Relaxed structures: P6/mmm TaB2(10-11) on Fm-3m MgO(100)

6 cells of TaB2(10-11) on 9 of MgO(100), with [2-1-1-3] along [011]; the film is strained by +2.3% and −2.0% in the plane and +0.0% along its normal. The learned potential PET-MAD placed the film on the substrate, for up to three pairs of terminations. DFT then relaxed up to 6 Å on each side of the interface, with the rest of the substrate held and the rest of the film rigid, and the same atoms of each slab alone.

The strained slab of P6/mmm TaB2(10-11) alone (72 B and 36 Ta atoms), relaxed in r2SCAN+rVV10:
108
Lattice="-8.8772 0 0 -2.9591 -8.8772 0 0 0 24" pbc="T T F"
B -11.41 -8.28 6.491
B -6.971 -8.28 6.491
B -10.423 -5.321 6.491
B -5.985 -5.322 6.491
B -9.437 -2.362 6.491
B -4.998 -2.362 6.491
B -7.057 -6.591 6.793
B -2.618 -6.591 6.793
B -6.071 -3.632 6.793
B -1.632 -3.632 6.793
B -5.084 -0.673 6.793
B -0.646 -0.673 6.793
Ta -9.243 -7.449 6.92
Ta -4.805 -7.449 6.92
Ta -8.257 -4.49 6.92
Ta -3.818 -4.49 6.92
Ta -7.271 -1.531 6.92
Ta -2.832 -1.531 6.92
B -8.089 -6.212 8.543
B -3.65 -6.212 8.543
B -7.103 -3.252 8.543
B -2.664 -3.252 8.543
B -6.116 -0.293 8.543
B -1.678 -0.293 8.543
Ta -11.327 -8.319 8.909
Ta -6.889 -8.319 8.909
Ta -10.341 -5.36 8.909
Ta -5.902 -5.36 8.909
Ta -9.355 -2.401 8.909
Ta -4.916 -2.401 8.909
B -9.13 -7.479 9.22
B -4.691 -7.479 9.22
B -8.143 -4.52 9.22
B -3.705 -4.52 9.22
B -7.157 -1.561 9.22
B -2.718 -1.561 9.22
B -10.197 -7.079 10.61
B -5.759 -7.079 10.61
B -9.211 -4.12 10.61
B -4.772 -4.12 10.61
B -8.225 -1.161 10.61
B -3.786 -1.161 10.61
Ta -7.999 -6.24 10.976
Ta -3.561 -6.24 10.976
Ta -7.013 -3.281 10.976
Ta -2.574 -3.281 10.976
Ta -6.027 -0.322 10.976
Ta -1.588 -0.322 10.976
B -11.222 -8.357 11.31
B -6.783 -8.357 11.31
B -10.236 -5.397 11.31
B -5.797 -5.397 11.31
B -9.249 -2.438 11.31
B -4.811 -2.438 11.31
B -7.822 -7.97 12.693
B -3.383 -7.97 12.693
B -6.835 -5.011 12.693
B -2.397 -5.011 12.693
B -5.849 -2.052 12.693
B -1.411 -2.052 12.693
Ta -10.054 -7.126 13.038
Ta -5.615 -7.126 13.038
Ta -9.068 -4.167 13.038
Ta -4.629 -4.167 13.038
Ta -8.081 -1.208 13.038
Ta -3.643 -1.208 13.038
B -7.85 -6.287 13.382
B -3.412 -6.287 13.382
B -6.864 -3.328 13.382
B -2.425 -3.328 13.382
B -5.877 -0.369 13.382
B -1.439 -0.369 13.382
B -9.901 -8.842 14.77
B -5.463 -8.842 14.77
B -8.915 -5.883 14.77
B -4.476 -5.883 14.77
B -7.929 -2.924 14.77
B -3.49 -2.924 14.77
Ta -7.696 -7.999 15.09
Ta -3.257 -7.999 15.09
Ta -6.71 -5.04 15.09
Ta -2.271 -5.04 15.09
Ta -5.723 -2.081 15.09
Ta -1.285 -2.081 15.09
B -9.956 -7.151 15.449
B -5.517 -7.151 15.449
B -8.97 -4.192 15.449
B -4.531 -4.192 15.449
B -7.983 -1.233 15.449
B -3.545 -1.233 15.449
Ta -9.783 -8.871 17.077
Ta -5.344 -8.871 17.077
Ta -8.797 -5.912 17.077
Ta -4.358 -5.912 17.077
Ta -7.81 -2.953 17.077
Ta -3.372 -2.953 17.077
B -10.975 -6.771 17.238
B -6.536 -6.771 17.238
B -9.989 -3.812 17.238
B -5.55 -3.812 17.238
B -9.002 -0.853 17.238
B -4.564 -0.853 17.238
B -7.635 -8.032 17.492
B -3.197 -8.032 17.492
B -6.649 -5.073 17.492
B -2.21 -5.073 17.492
B -5.663 -2.114 17.492
B -1.224 -2.114 17.492
